Relaxed structures: Y3PdIn5

In Y3PdIn5, a fraction x of the Y atoms was replaced by Dy. Every composition used one cell of 9 atoms with 3 of these sites, and the atoms and the lattice relaxed.

Y3PdIn5 (P-62m), relaxed in PBEsol (VASP):
{"group": "P-62m", "cell": {"a": 7.384, "c": 4.436}, "sites": [["In", "2d", "1/3", "2/3", 0.5], ["In", "3g", 0, 0.2398, 0.5], ["Pd", "1a", 0, 0, 0], ["Y", "3f", 0, 0.5964, 0]]}

Y3PdIn5 (P-62m), relaxed in PBEsol+U (our DFT code):
{"group": "P-62m", "cell": {"a": 7.386, "c": 4.435}, "sites": [["In", "2d", "1/3", "2/3", 0.5], ["In", "3g", 0, 0.2398, 0.5], ["Pd", "1a", 0, 0, 0], ["Y", "3f", 0, 0.5964, 0]]}

DyY2PdIn5 (Amm2), spin-polarized, relaxed in r2SCAN (our DFT code):
{"group": "Amm2", "cell": {"a": 4.513, "b": 12.946, "c": 7.46}, "sites": [["Dy", "2a", 0, 0, 0.4056], ["In", "2b", 0.5, 0, 0.7608], ["In", "4e", 0.5, 0.1191, 0.1193], ["In", "4e", 0.5, 0.1679, 0.5002], ["Pd", "2a", 0, 0, 0.9963], ["Y", "4d", 0, 0.2014, 0.7992]]}

Dy3PdIn5 (P-62m), spin-polarized, relaxed in r2SCAN (our DFT code):
{"group": "P-62m", "cell": {"a": 7.498, "c": 4.529}, "sites": [["Dy", "3f", 0, 0.5943, 0], ["In", "2d", "1/3", "2/3", 0.5], ["In", "3g", 0, 0.2378, 0.5], ["Pd", "1a", 0, 0, 0]]}
